Relaxed structures from a DFT study of the aqueous cleavage of the Si-Si bond of SiH3-SiH3 (a cluster model of silicon) by HF2⁻ with NH4⁺; 3 further explicit waters, its parts already together

They can include metastable forms and fragments. Learned potentials proposed many of the starting structures.

The reactants' complex (2 F, 17 H, 1 N, 3 O and 2 Si atoms, singlet), relaxed in B3LYP-D4 in a continuum of water:
25
pbc="F F F"
Si -1.724 2.263 -1.031
Si -0.124 2.218 0.687
F 3.092 -0.514 -0.759
F 1.988 -2.058 0.551
N -0.374 -1.731 -0.833
O 1.081 0.07 -2.533
O -1.799 -0.86 1.477
O 0.623 -1.276 2.71
H -1.051 2.443 -2.345
H -2.664 3.398 -0.83
H -2.507 1.002 -1.074
H 0.735 3.429 0.591
H 0.741 1.019 0.574
H -0.779 2.217 2.021
H -1.036 -1.367 -0.114
H 2.603 -1.225 -0.138
H -0.09 -0.987 -1.502
H -0.801 -2.513 -1.339
H 0.488 -2.044 -0.338
H 0.944 1.023 -2.638
H 1.86 -0.017 -1.941
H -0.975 -0.994 2.009
H -2.428 -1.514 1.815
H 1.189 -1.532 1.941
H 1.007 -0.45 3.041

The products' complex (2 F, 17 H, 1 N, 3 O and 2 Si atoms, singlet), relaxed in B3LYP-D4 in a continuum of water:
25
pbc="F F F"
Si -1.024 1.613 0.514
Si 3.242 1.466 0.521
F 0.157 1.199 1.801
F -2.208 2.04 -0.773
N 0.603 -1.951 -0.55
O -2.156 -2.08 -0.987
O -2.869 0.096 -2.475
O 0.939 -1.319 2.171
H -2.054 0.782 1.188
H -0.141 0.995 -0.506
H -0.883 3.051 0.852
H 3.268 1.098 1.956
H 2.619 0.38 -0.271
H 4.638 1.662 0.051
H 2.49 2.729 0.33
H 0.78 -1.771 0.469
H 1.011 -1.185 -1.096
H -0.433 -1.995 -0.727
H 1.041 -2.833 -0.831
H -2.459 -1.299 -1.518
H -2.621 -2.002 -0.14
H -3.819 0.151 -2.658
H -2.677 0.859 -1.878
H 0.688 -0.367 2.104
H 1.866 -1.316 2.453

An intermediate (2 F, 17 H, 1 N, 3 O and 2 Si atoms, singlet), relaxed in B3LYP-D4 in a continuum of water:
25
pbc="F F F"
Si -1.986 -0.672 0.34
Si -1.321 -2.376 1.958
F 0.535 3.377 -0.879
F -2.441 0.68 -0.942
N 2.014 -0.332 0.558
O 0.999 2.113 1.466
O -0.437 1.676 -2.205
O 1.264 -0.478 -2.208
H -1.45 0.442 1.174
H -3.441 -0.986 0.389
H -1.142 -1.264 -0.737
H 0.172 -2.41 2.174
H -1.647 -3.799 1.595
H -1.866 -2.23 3.351
H 1.975 -0.505 -2.868
H 1.778 -0.43 -0.453
H 3.032 -0.367 0.677
H 1.591 -1.104 1.087
H 1.645 0.585 0.919
H 0.824 2.625 0.643
H 0.118 1.9 1.812
H 0.092 2.602 -1.486
H -1.238 1.306 -1.728
H 0.733 -1.276 -2.372
H 0.2 0.921 -2.267
